Relaxed structures from a DFT study of the hcp Ru(0001) / 7.2 O atoms per nm² / CsCl-type RuAl(110) junction

They can include metastable forms and reference structures, such as a clean host or a free molecule. Learned potentials proposed many of the starting structures, and made any amorphous part.

The stack (Al39O7Ru114), relaxed in r2SCAN under constraints:
160
Lattice="7.231 0 0 2.4955 13.5281 0 0 0 33" pbc="T T F"
Ru 4.129 0.6 6.5
Ru 6.705 1.501 6.5
Ru 2.051 2.403 6.5
Ru 4.628 3.305 6.5
Ru 7.204 4.207 6.5
Ru 2.55 5.109 6.5
Ru 5.127 6.011 6.5
Ru 7.704 6.913 6.5
Ru 3.049 7.815 6.5
Ru 5.626 8.716 6.5
Ru 8.203 9.618 6.5
Ru 3.548 10.52 6.5
Ru 6.125 11.422 6.5
Ru 8.702 12.324 6.5
Ru 4.048 13.226 6.5
Ru 7.23 0.002 8.614
Ru 2.576 0.903 8.614
Ru 5.153 1.805 8.614
Ru 7.73 2.707 8.614
Ru 3.075 3.609 8.614
Ru 5.652 4.511 8.614
Ru 8.229 5.413 8.614
Ru 3.574 6.315 8.614
Ru 6.151 7.217 8.614
Ru 8.728 8.118 8.614
Ru 4.073 9.02 8.614
Ru 6.65 9.922 8.614
Ru 9.227 10.824 8.614
Ru 4.573 11.726 8.614
Ru 7.149 12.628 8.614
Ru 4.119 0.579 10.721
Ru 6.707 1.48 10.725
Ru 2.047 2.387 10.723
Ru 4.629 3.307 10.715
Ru 7.201 4.218 10.715
Ru 2.549 5.125 10.714
Ru 5.13 6.031 10.725
Ru 7.704 6.943 10.728
Ru 3.048 7.844 10.745
Ru 5.625 8.733 10.745
Ru 8.203 9.633 10.749
Ru 3.544 10.521 10.74
Ru 6.122 11.415 10.748
Ru 8.697 12.31 10.734
Ru 4.042 13.206 10.737
Ru 2.551 0.857 12.848
Ru 5.143 1.785 12.802
Ru 7.717 2.711 12.807
Ru 3.062 3.608 12.791
Ru 5.651 4.519 12.808
Ru 8.212 5.446 12.808
Ru 3.572 6.358 12.832
Ru 6.168 7.257 12.873
Ru 1.506 8.149 12.878
Ru 4.082 9.039 12.907
Ru 6.664 9.94 12.902
Ru 4.58 11.714 12.9
Ru 7.159 12.574 12.885
Ru 2.501 13.478 12.861
Ru 2.003 10.819 12.953
Ru 4.111 0.591 14.807
Ru 6.691 1.485 14.782
Ru 2.027 2.392 14.795
Ru 4.602 3.292 14.768
Ru 7.199 4.227 14.81
Ru 2.533 5.121 14.764
Ru 5.145 6.021 14.822
Ru 7.755 6.952 14.93
Ru 3.065 7.817 15.037
Ru 5.654 8.714 15.015
Ru 4.034 13.19 15.024
Ru 8.238 9.615 15.074
Ru 3.577 10.505 15.064
Ru 6.143 11.416 15.108
Ru 8.724 12.313 15.076
O 2.51 5.101 16.732
O 4.041 0.716 16.827
O 6.602 1.551 16.801
O 7.167 4.165 16.835
O 2.002 2.408 16.914
O 4.525 3.269 16.873
O 5.158 5.952 16.931
Al 6.332 7.332 17.195
Ru 4.145 8.993 17.2
Ru 6.748 9.893 17.186
Ru 4.603 11.567 17.237
Ru 1.536 8.113 17.281
Ru 2.089 10.678 17.288
Al 3.43 6.427 17.43
Ru 7.254 12.339 17.372
Al 2.359 0.647 17.492
Ru 2.512 13.231 17.523
Al 7.62 2.688 17.722
Al 2.959 3.731 17.675
Al 5.649 4.436 17.698
Al 5.112 1.76 17.755
Ru 1.312 6.731 19.406
Ru 5.998 8.406 19.473
Ru 3.609 10.084 19.527
Al 6.047 10.931 19.609
Ru 8.511 11.74 19.567
Ru 6.23 13.461 19.636
Ru 3.664 4.991 19.735
Al 8.424 9.242 19.698
Al 3.754 12.585 19.691
Ru 1.328 1.578 19.75
Ru 6.093 3.248 19.769
Al 3.682 7.572 19.792
Al 6.181 0.7 19.867
Al 1.266 4.168 19.918
Al 6.137 5.871 19.915
Al 3.679 2.449 20
Al 7.3 7.549 21.776
Ru 2.463 8.387 21.81
Al 4.891 9.22 21.8
Ru 7.294 10.069 21.801
Al 2.494 10.889 21.837
Ru 4.921 11.735 21.81
Al 7.34 12.579 21.846
Al 2.471 0.743 21.893
Ru 4.892 1.568 21.921
Al 7.307 2.428 21.892
Ru 2.46 3.307 21.941
Al 4.884 4.152 21.901
Ru 7.308 5.006 21.914
Al 2.472 5.869 21.86
Ru 4.893 6.709 21.874
Ru 2.547 13.393 21.882
Al 6.061 0.753 23.983
Ru 1.245 1.599 23.983
Al 3.661 2.444 23.983
Ru 6.077 3.29 23.983
Al 1.261 4.135 23.983
Ru 3.677 4.981 23.983
Al 6.093 5.826 23.983
Ru 1.277 6.672 23.983
Al 3.693 7.517 23.983
Ru 6.109 8.363 23.983
Al 8.524 9.208 23.983
Ru 3.709 10.054 23.983
Al 6.125 10.899 23.983
Ru 8.54 11.745 23.983
Al 3.725 12.59 23.983
Ru 6.141 13.436 23.983
Al 2.445 0.753 26.114
Ru 4.861 1.599 26.114
Al 7.277 2.444 26.114
Ru 2.461 3.29 26.114
Al 4.877 4.135 26.114
Ru 7.293 4.981 26.114
Al 2.477 5.826 26.114
Ru 4.893 6.672 26.114
Al 7.309 7.517 26.114
Ru 2.493 8.363 26.114
Al 4.909 9.208 26.114
Ru 7.324 10.054 26.114
Al 2.509 10.899 26.114
Ru 4.925 11.745 26.114
Al 7.34 12.59 26.114
Ru 2.525 13.436 26.114

The stack (Al39O7Ru114), relaxed in r2SCAN under constraints:
160
Lattice="7.231 0 0 2.4955 13.5281 0 0 0 33" pbc="T T F"
Ru 4.129 0.6 6.5
Ru 6.705 1.501 6.5
Ru 2.051 2.403 6.5
Ru 4.628 3.305 6.5
Ru 7.204 4.207 6.5
Ru 2.55 5.109 6.5
Ru 5.127 6.011 6.5
Ru 7.704 6.913 6.5
Ru 3.049 7.815 6.5
Ru 5.626 8.716 6.5
Ru 8.203 9.618 6.5
Ru 3.548 10.52 6.5
Ru 6.125 11.422 6.5
Ru 8.702 12.324 6.5
Ru 4.048 13.226 6.5
Ru 7.23 0.002 8.614
Ru 2.576 0.903 8.614
Ru 5.153 1.805 8.614
Ru 7.73 2.707 8.614
Ru 3.075 3.609 8.614
Ru 5.652 4.511 8.614
Ru 8.229 5.413 8.614
Ru 3.574 6.315 8.614
Ru 6.151 7.217 8.614
Ru 8.728 8.118 8.614
Ru 4.073 9.02 8.614
Ru 6.65 9.922 8.614
Ru 9.227 10.824 8.614
Ru 4.573 11.726 8.614
Ru 7.149 12.628 8.614
Ru 4.119 0.573 10.721
Ru 6.702 1.483 10.714
Ru 2.05 2.394 10.703
Ru 4.629 3.301 10.717
Ru 7.21 4.206 10.707
Ru 2.562 5.121 10.731
Ru 5.127 6.03 10.719
Ru 7.706 6.935 10.732
Ru 3.057 7.828 10.736
Ru 8.2 9.627 10.736
Ru 3.545 10.532 10.736
Ru 6.118 11.421 10.73
Ru 8.699 12.317 10.735
Ru 4.042 13.206 10.731
Ru 5.631 8.731 10.753
Ru 2.563 0.872 12.82
Ru 5.137 1.751 12.798
Ru 7.719 2.688 12.815
Ru 3.071 3.593 12.833
Ru 5.655 4.527 12.797
Ru 1.01 5.42 12.801
Ru 3.611 6.352 12.857
Ru 6.15 7.247 12.876
Ru 1.524 8.158 12.879
Ru 4.082 9.043 12.859
Ru 6.664 9.926 12.883
Ru 9.22 10.83 12.878
Ru 4.556 11.712 12.935
Ru 7.148 12.621 12.89
Ru 9.708 13.498 12.858
Ru 4.676 3.255 14.809
Ru 7.216 4.225 14.776
Ru 2.568 5.163 14.823
Ru 7.766 6.91 14.836
Ru 6.661 1.498 14.941
Ru 2.048 2.325 14.861
Ru 5.167 5.965 14.9
Ru 4.066 0.57 15
Ru 3.098 7.874 14.969
Ru 5.634 8.765 15.023
Ru 8.224 9.632 15.013
Ru 3.543 10.528 15.043
Ru 6.116 11.408 14.99
Ru 4.017 13.22 14.998
Ru 8.677 12.305 15.056
Al 3.389 3.633 16.826
O 7.283 4.264 16.765
Ru 5.086 1.647 17.016
O 2.665 5.247 17.027
O 7.898 6.922 16.971
Ru 7.029 0.014 17.124
Ru 2.541 0.82 17.146
Al 7.614 2.573 17.059
O 5.314 5.997 17.131
Al 6.229 7.523 17.187
Ru 6.647 10.021 17.193
Ru 9.243 10.96 17.242
Ru 7.092 12.679 17.186
Al 3.713 6.701 17.333
Al 1.688 8.456 17.319
Ru 4.221 9.235 17.283
Al 4.514 11.828 17.259
O 2.084 2.769 17.723
Al 0.99 5.343 17.716
O 4.559 3.385 18.136
O 6.995 2.693 18.773
Ru 5.65 11.045 19.432
Ru 3.308 12.74 19.408
Ru 5.613 0.827 19.465
Ru 5.636 6.08 19.549
Ru 3.145 7.701 19.53
Ru 7.989 9.376 19.475
Al 8.102 11.874 19.546
Al 3.213 0.026 19.627
Ru 3.132 2.59 19.56
Al 5.599 3.566 19.631
Al 5.572 8.569 19.646
Al 3.208 10.22 19.577
Al 0.809 1.652 19.838
Ru 0.814 4.371 19.904
Al 3.176 5.228 19.854
Al 8.027 6.883 19.877
Al 6.814 0.038 21.735
Al 4.396 1.732 21.73
Al 4.418 6.847 21.735
Ru 4.425 9.392 21.735
Al 6.847 10.236 21.71
Ru 2.045 11.062 21.701
Al 4.463 11.896 21.724
Ru 6.892 12.738 21.694
Ru 2.003 0.874 21.771
Ru 6.782 2.587 21.809
Al 2.04 3.405 21.836
Ru 4.422 4.266 21.756
Al 6.772 5.202 21.817
Ru 6.803 7.732 21.791
Al 2.008 8.543 21.757
Ru 2.011 6.009 21.858
Al 3.175 0.07 23.882
Ru 5.59 0.915 23.882
Al 0.775 1.761 23.882
Ru 3.191 2.606 23.882
Al 5.606 3.452 23.882
Ru 8.022 4.297 23.882
Al 3.207 5.143 23.882
Ru 5.622 5.989 23.882
Al 8.038 6.834 23.882
Ru 3.223 7.68 23.882
Al 5.638 8.525 23.882
Ru 8.054 9.371 23.882
Al 3.239 10.216 23.882
Ru 5.654 11.062 23.882
Al 8.07 11.907 23.882
Ru 3.255 12.753 23.882
Al 6.79 0.07 26.014
Ru 1.975 0.915 26.014
Al 4.391 1.761 26.014
Ru 6.806 2.606 26.014
Al 1.991 3.452 26.014
Ru 4.407 4.297 26.014
Al 6.822 5.143 26.014
Ru 2.007 5.989 26.014
Al 4.423 6.834 26.014
Ru 6.838 7.68 26.014
Al 2.023 8.525 26.014
Ru 4.438 9.371 26.014
Al 6.854 10.216 26.014
Ru 9.27 11.062 26.014
Al 4.454 11.907 26.014
Ru 6.87 12.753 26.014

The stack (Al38O7Ru113), relaxed in r2SCAN under constraints:
158
Lattice="7.231 0 0 2.4955 13.5281 0 0 0 33" pbc="T T F"
Ru 4.129 0.6 6.5
Ru 6.705 1.501 6.5
Ru 2.051 2.403 6.5
Ru 4.628 3.305 6.5
Ru 7.204 4.207 6.5
Ru 2.55 5.109 6.5
Ru 5.127 6.011 6.5
Ru 7.704 6.913 6.5
Ru 3.049 7.815 6.5
Ru 5.626 8.716 6.5
Ru 8.203 9.618 6.5
Ru 3.548 10.52 6.5
Ru 6.125 11.422 6.5
Ru 8.702 12.324 6.5
Ru 4.048 13.226 6.5
Ru 7.23 0.002 8.614
Ru 2.576 0.903 8.614
Ru 5.153 1.805 8.614
Ru 7.73 2.707 8.614
Ru 3.075 3.609 8.614
Ru 5.652 4.511 8.614
Ru 8.229 5.413 8.614
Ru 3.574 6.315 8.614
Ru 6.151 7.217 8.614
Ru 8.728 8.118 8.614
Ru 4.073 9.02 8.614
Ru 6.65 9.922 8.614
Ru 9.227 10.824 8.614
Ru 4.573 11.726 8.614
Ru 7.149 12.628 8.614
Ru 4.13 0.588 10.728
Ru 6.711 1.483 10.73
Ru 2.062 2.391 10.728
Ru 4.629 3.293 10.728
Ru 7.214 4.2 10.724
Ru 2.555 5.101 10.725
Ru 5.136 6.022 10.727
Ru 7.705 6.928 10.722
Ru 3.047 7.834 10.728
Ru 5.623 8.739 10.741
Ru 8.195 9.633 10.739
Ru 3.542 10.532 10.735
Ru 6.113 11.419 10.734
Ru 8.706 12.318 10.738
Ru 4.04 13.215 10.733
Ru 5.169 1.78 12.845
Ru 0.526 2.667 12.829
Ru 3.079 3.588 12.847
Ru 5.659 4.494 12.805
Ru 1.008 5.428 12.817
Ru 3.576 6.323 12.81
Ru 6.161 7.261 12.846
Ru 7.151 12.611 12.849
Ru 2.575 0.874 12.865
Ru 8.721 8.155 12.855
Ru 4.086 9.064 12.865
Ru 6.647 9.942 12.897
Ru 9.225 10.829 12.911
Ru 4.546 11.721 12.923
Ru 2.493 13.514 12.912
Ru 4.674 3.274 14.837
Ru 7.248 4.166 14.762
Ru 2.573 5.096 14.819
Ru 5.149 5.998 14.776
Ru 3.07 7.81 14.822
Ru 4.144 0.565 14.906
Ru 6.728 1.473 14.931
Ru 2.099 2.318 14.904
Ru 7.722 6.919 14.855
Ru 5.617 8.8 15.019
Ru 8.185 9.632 15.011
Ru 6.098 11.449 15.003
Ru 8.669 12.317 15.039
Ru 4.053 13.248 15.004
Ru 3.508 10.515 15.09
O 7.356 4.004 16.736
O 4.825 3.237 16.885
O 2.633 4.977 16.857
O 5.226 5.952 16.859
O 7.74 6.894 16.929
O 3.048 7.619 16.86
Ru 7.079 0.008 17.125
O 2.298 2.208 17.091
Ru 7.121 12.692 17.116
Al 6.113 7.522 17.196
Ru 6.542 10.168 17.194
Ru 9.187 10.985 17.236
Ru 4.429 11.817 17.216
Al 4.02 1.715 17.3
Al 8.71 8.348 17.364
Ru 4.174 9.283 17.422
Al 1.617 3.751 17.599
Al 5.918 4.422 17.593
Al 3.619 6.147 17.674
Ru 5.261 0.668 19.349
Ru 2.995 12.534 19.418
Ru 7.689 9.15 19.484
Ru 5.342 10.813 19.459
Al 7.78 11.672 19.545
Al 5.38 13.348 19.514
Al 0.363 1.54 19.635
Ru 2.777 2.371 19.627
Al 2.887 10.003 19.611
Ru 7.579 4.08 19.74
Ru 5.244 5.694 19.704
Al 7.691 6.609 19.693
Ru 2.86 7.465 19.698
Al 5.27 8.282 19.676
Al 5.159 3.149 19.817
Al 2.793 4.901 19.876
Ru 1.609 0.658 21.718
Al 4.024 1.491 21.733
Al 6.514 9.994 21.737
Ru 8.925 10.85 21.712
Al 4.108 11.685 21.73
Ru 6.517 12.507 21.681
Al 8.923 13.361 21.698
Ru 6.433 2.337 21.793
Al 1.611 3.198 21.796
Ru 4.016 4.034 21.84
Al 6.427 4.918 21.847
Ru 1.617 5.777 21.829
Al 4.051 6.611 21.811
Ru 6.481 7.478 21.764
Al 1.653 8.318 21.775
Ru 4.093 9.173 21.753
Ru 5.224 0.685 23.883
Al 0.409 1.531 23.883
Ru 2.824 2.376 23.883
Al 5.24 3.222 23.883
Ru 7.656 4.067 23.883
Al 2.84 4.913 23.883
Ru 5.256 5.758 23.883
Al 7.672 6.604 23.883
Ru 2.856 7.449 23.883
Al 5.272 8.295 23.883
Ru 7.688 9.14 23.883
Al 2.872 9.986 23.883
Ru 5.288 10.831 23.883
Al 7.704 11.677 23.883
Ru 2.888 12.522 23.883
Al 5.304 13.368 23.883
Ru 1.608 0.685 26.015
Al 4.024 1.531 26.015
Ru 6.44 2.376 26.015
Al 1.624 3.222 26.015
Ru 4.04 4.067 26.015
Al 6.456 4.913 26.015
Ru 1.64 5.758 26.015
Al 4.056 6.604 26.015
Ru 6.472 7.449 26.015
Al 1.656 8.295 26.015
Ru 4.072 9.14 26.015
Al 6.488 9.986 26.015
Ru 8.903 10.831 26.015
Al 4.088 11.677 26.015
Ru 6.504 12.522 26.015
Al 8.919 13.368 26.015

The stack (Al39O7Ru113), relaxed in r2SCAN under constraints:
159
Lattice="7.231 0 0 2.4955 13.5281 0 0 0 33" pbc="T T F"
Ru 4.129 0.6 6.5
Ru 6.705 1.501 6.5
Ru 2.051 2.403 6.5
Ru 4.628 3.305 6.5
Ru 7.204 4.207 6.5
Ru 2.55 5.109 6.5
Ru 5.127 6.011 6.5
Ru 7.704 6.913 6.5
Ru 3.049 7.815 6.5
Ru 5.626 8.716 6.5
Ru 8.203 9.618 6.5
Ru 3.548 10.52 6.5
Ru 6.125 11.422 6.5
Ru 8.702 12.324 6.5
Ru 4.048 13.226 6.5
Ru 7.23 0.002 8.614
Ru 2.576 0.903 8.614
Ru 5.153 1.805 8.614
Ru 7.73 2.707 8.614
Ru 3.075 3.609 8.614
Ru 5.652 4.511 8.614
Ru 8.229 5.413 8.614
Ru 3.574 6.315 8.614
Ru 6.151 7.217 8.614
Ru 8.728 8.118 8.614
Ru 4.073 9.02 8.614
Ru 6.65 9.922 8.614
Ru 9.227 10.824 8.614
Ru 4.573 11.726 8.614
Ru 7.149 12.628 8.614
Ru 4.122 0.621 10.72
Ru 6.709 1.516 10.716
Ru 2.059 2.418 10.729
Ru 4.633 3.314 10.736
Ru 7.213 4.219 10.749
Ru 2.55 5.106 10.73
Ru 5.128 6.012 10.73
Ru 7.698 6.904 10.727
Ru 3.044 7.795 10.724
Ru 5.622 8.697 10.715
Ru 8.207 9.607 10.721
Ru 3.553 10.513 10.718
Ru 6.125 11.426 10.726
Ru 8.702 12.335 10.718
Ru 4.054 13.219 10.721
Ru 0.033 0.021 12.773
Ru 2.513 0.886 12.822
Ru 5.668 4.543 12.85
Ru 1.505 8.092 12.832
Ru 4.082 8.959 12.807
Ru 6.644 9.876 12.793
Ru 9.221 10.826 12.818
Ru 4.556 11.75 12.83
Ru 7.14 12.665 12.819
Ru 5.188 1.852 12.864
Ru 0.514 2.722 12.866
Ru 3.096 3.623 12.888
Ru 8.222 5.423 12.902
Ru 3.576 6.32 12.882
Ru 6.142 7.195 12.894
Ru 4.09 0.705 14.813
Ru 6.202 11.412 14.8
Ru 8.748 12.303 14.846
Ru 6.761 1.596 14.949
Ru 5.573 8.729 14.949
Ru 8.186 9.64 14.886
Ru 3.498 10.395 14.857
Ru 2.096 2.438 14.954
Ru 4.681 3.327 14.966
Ru 7.202 4.245 15.049
Ru 2.551 5.105 14.97
Ru 7.704 6.949 15.002
Ru 5.122 6.012 15.059
Ru 3.037 7.81 15.072
O 2.835 13.5 15.766
Al 4.491 11.64 16.692
Al 6.97 12.853 16.886
Al 6.679 9.823 17.001
Al 3.16 3.681 17.132
Ru 8.191 5.507 17.091
Al 2 10.676 17.114
Al 5.409 2.013 17.189
Ru 0.675 2.909 17.193
Ru 5.773 4.638 17.219
Ru 3.6 6.348 17.197
Ru 6.122 7.183 17.161
Ru 8.697 8.099 17.197
Ru 3.96 8.866 17.2
Al 1.064 0.438 17.34
O 5.233 13.156 17.411
O 7.59 11.335 17.637
O 3.006 12.097 17.76
O 5.506 0.358 17.927
O 5.205 10.485 17.85
O 3.694 2.133 17.973
Al 2.46 2.103 19.421
Ru 2.374 4.645 19.355
Ru 7.245 6.276 19.372
Ru 4.916 7.912 19.418
Ru 7.322 1.272 19.474
Ru 4.886 3.014 19.547
Al 7.252 3.79 19.538
Al 4.811 5.455 19.523
Al 2.471 7.108 19.478
Al 7.379 8.72 19.545
Ru 2.527 9.58 19.469
Al 4.936 10.445 19.642
Al 2.606 12.189 19.589
Ru 5.036 13.059 19.649
Al 4.923 0.373 19.67
Ru 7.419 11.285 19.731
Ru 3.656 1.228 21.634
Ru 1.289 2.905 21.604
Al 3.671 3.77 21.648
Ru 6.101 4.619 21.632
Al 1.287 5.417 21.639
Ru 3.687 6.294 21.62
Ru 8.537 7.933 21.639
Ru 6.177 9.651 21.635
Ru 3.779 11.378 21.646
Al 1.239 0.397 21.665
Al 6.079 2.078 21.665
Al 6.119 7.122 21.669
Al 3.738 8.817 21.664
Al 8.637 10.462 21.724
Al 6.174 12.209 21.742
Ru 8.594 13.03 21.658
Al 4.887 0.366 23.775
Ru 7.302 1.212 23.775
Al 2.487 2.057 23.775
Ru 4.903 2.903 23.775
Al 7.318 3.748 23.775
Ru 2.503 4.594 23.775
Al 4.919 5.439 23.775
Ru 7.334 6.285 23.775
Al 2.519 7.13 23.775
Ru 4.935 7.976 23.775
Al 7.35 8.821 23.775
Ru 2.535 9.667 23.775
Al 4.951 10.512 23.775
Ru 7.366 11.358 23.775
Al 2.551 12.203 23.775
Ru 4.967 13.049 23.775
Al 1.271 0.366 25.907
Ru 3.687 1.212 25.907
Al 6.103 2.057 25.907
Ru 1.287 2.903 25.907
Al 3.703 3.748 25.907
Ru 6.119 4.594 25.907
Al 1.303 5.439 25.907
Ru 3.719 6.285 25.907
Al 6.135 7.13 25.907
Ru 8.55 7.976 25.907
Al 3.735 8.821 25.907
Ru 6.151 9.667 25.907
Al 8.566 10.512 25.907
Ru 3.751 11.358 25.907
Al 6.167 12.203 25.907
Ru 8.582 13.049 25.907

The stack (Al39O7Ru115), relaxed in r2SCAN under constraints:
161
Lattice="7.231 0 0 2.4955 13.5281 0 0 0 33" pbc="T T F"
Ru 4.129 0.6 6.5
Ru 6.705 1.501 6.5
Ru 2.051 2.403 6.5
Ru 4.628 3.305 6.5
Ru 7.204 4.207 6.5
Ru 2.55 5.109 6.5
Ru 5.127 6.011 6.5
Ru 7.704 6.913 6.5
Ru 3.049 7.815 6.5
Ru 5.626 8.716 6.5
Ru 8.203 9.618 6.5
Ru 3.548 10.52 6.5
Ru 6.125 11.422 6.5
Ru 8.702 12.324 6.5
Ru 4.048 13.226 6.5
Ru 7.23 0.002 8.614
Ru 2.576 0.903 8.614
Ru 5.153 1.805 8.614
Ru 7.73 2.707 8.614
Ru 3.075 3.609 8.614
Ru 5.652 4.511 8.614
Ru 8.229 5.413 8.614
Ru 3.574 6.315 8.614
Ru 6.151 7.217 8.614
Ru 8.728 8.118 8.614
Ru 4.073 9.02 8.614
Ru 6.65 9.922 8.614
Ru 9.227 10.824 8.614
Ru 4.573 11.726 8.614
Ru 7.149 12.628 8.614
Ru 4.13 0.6 10.725
Ru 6.707 1.506 10.715
Ru 2.053 2.423 10.719
Ru 4.63 3.327 10.723
Ru 7.211 4.228 10.726
Ru 2.547 5.127 10.729
Ru 5.128 6.028 10.737
Ru 7.702 6.921 10.728
Ru 3.043 7.81 10.736
Ru 5.622 8.703 10.74
Ru 8.196 9.601 10.732
Ru 3.543 10.512 10.729
Ru 6.119 11.404 10.722
Ru 8.701 12.313 10.731
Ru 4.048 13.206 10.727
Ru 2.559 0.912 12.782
Ru 5.156 1.83 12.805
Ru 7.719 2.737 12.814
Ru 3.087 3.645 12.847
Ru 5.676 4.546 12.836
Ru 7.135 12.598 12.81
Ru 9.724 13.526 12.811
Ru 8.225 5.437 12.868
Ru 3.583 6.341 12.886
Ru 6.161 7.231 12.913
Ru 1.5 8.096 12.913
Ru 4.075 8.991 12.856
Ru 6.64 9.879 12.851
Ru 9.215 10.79 12.85
Ru 4.571 11.698 12.855
Ru 4.105 0.616 14.824
Ru 6.703 1.509 14.876
Ru 2.069 2.39 14.856
Ru 4.688 3.357 14.906
Ru 2.551 5.15 14.943
Ru 3.539 10.469 14.926
Ru 6.127 11.357 14.927
Ru 8.683 12.316 14.855
Ru 4.061 13.255 14.884
Ru 7.238 4.215 14.961
Ru 5.155 6.008 15.002
Ru 3.062 7.815 15.042
Ru 8.155 9.606 14.991
Ru 7.726 6.9 15.082
Ru 5.605 8.716 15.108
Al 7.157 0.008 16.92
Ru 2.584 1.065 16.931
Al 5.114 1.848 16.923
Al 7.029 12.631 16.939
Al 3.11 3.762 16.955
Al 0.556 2.775 17.056
Ru 5.706 4.682 17.105
Al 1.994 10.635 17.058
Al 4.557 11.487 17.074
Ru 1.117 5.407 17.242
Ru 3.64 6.288 17.172
Ru 6.229 7.183 17.244
Ru 8.706 8.029 17.215
Ru 4.073 8.894 17.271
Ru 6.531 9.724 17.271
O 5.548 0.331 17.831
O 2.958 12.052 17.777
O 7.764 11.306 17.932
O 0.752 1.179 18.006
O 6.207 2.872 18.044
O 5.522 12.76 17.97
O 3.808 2.517 18.083
Ru 4.998 5.468 19.447
Ru 2.633 7.072 19.439
Ru 7.515 8.694 19.494
Al 5.102 2.928 19.644
Ru 7.494 3.774 19.601
Al 7.451 6.231 19.613
Al 5.086 7.928 19.591
Al 2.743 9.5 19.647
Ru 5.118 10.381 19.571
Al 2.604 4.602 19.692
Al 7.562 11.201 19.742
Al 0.386 1.154 19.799
Ru 2.757 1.964 19.777
Al 5.226 12.966 19.772
Ru 5.208 0.296 19.922
Ru 2.81 12.057 19.878
Ru 3.905 3.709 21.741
Ru 6.304 7.071 21.735
Ru 1.482 0.279 21.814
Ru 6.277 1.996 21.755
Al 1.46 2.866 21.802
Al 6.305 4.549 21.768
Ru 1.476 5.403 21.757
Al 3.891 6.218 21.781
Al 1.501 7.9 21.782
Ru 3.922 8.718 21.756
Al 6.35 9.586 21.777
Ru 8.788 10.414 21.768
Ru 6.405 12.141 21.774
Al 3.845 1.174 21.885
Al 4.02 11.238 21.868
Al 8.822 12.947 21.926
Ru 5.088 0.295 23.915
Al 0.273 1.141 23.915
Ru 2.689 1.986 23.915
Al 5.104 2.832 23.915
Ru 7.52 3.677 23.915
Al 2.705 4.523 23.915
Ru 5.12 5.368 23.915
Al 7.536 6.214 23.915
Ru 2.721 7.059 23.915
Al 5.136 7.905 23.915
Ru 7.552 8.751 23.915
Al 2.737 9.596 23.915
Ru 5.152 10.442 23.915
Al 7.568 11.287 23.915
Ru 2.753 12.133 23.915
Al 5.168 12.978 23.915
Ru 1.473 0.295 26.047
Al 3.889 1.141 26.047
Ru 6.304 1.986 26.047
Al 1.489 2.832 26.047
Ru 3.905 3.677 26.047
Al 6.32 4.523 26.047
Ru 1.505 5.368 26.047
Al 3.92 6.214 26.047
Ru 6.336 7.059 26.047
Al 1.521 7.905 26.047
Ru 3.936 8.751 26.047
Al 6.352 9.596 26.047
Ru 8.768 10.442 26.047
Al 3.952 11.287 26.047
Ru 6.368 12.133 26.047
Al 8.784 12.978 26.047
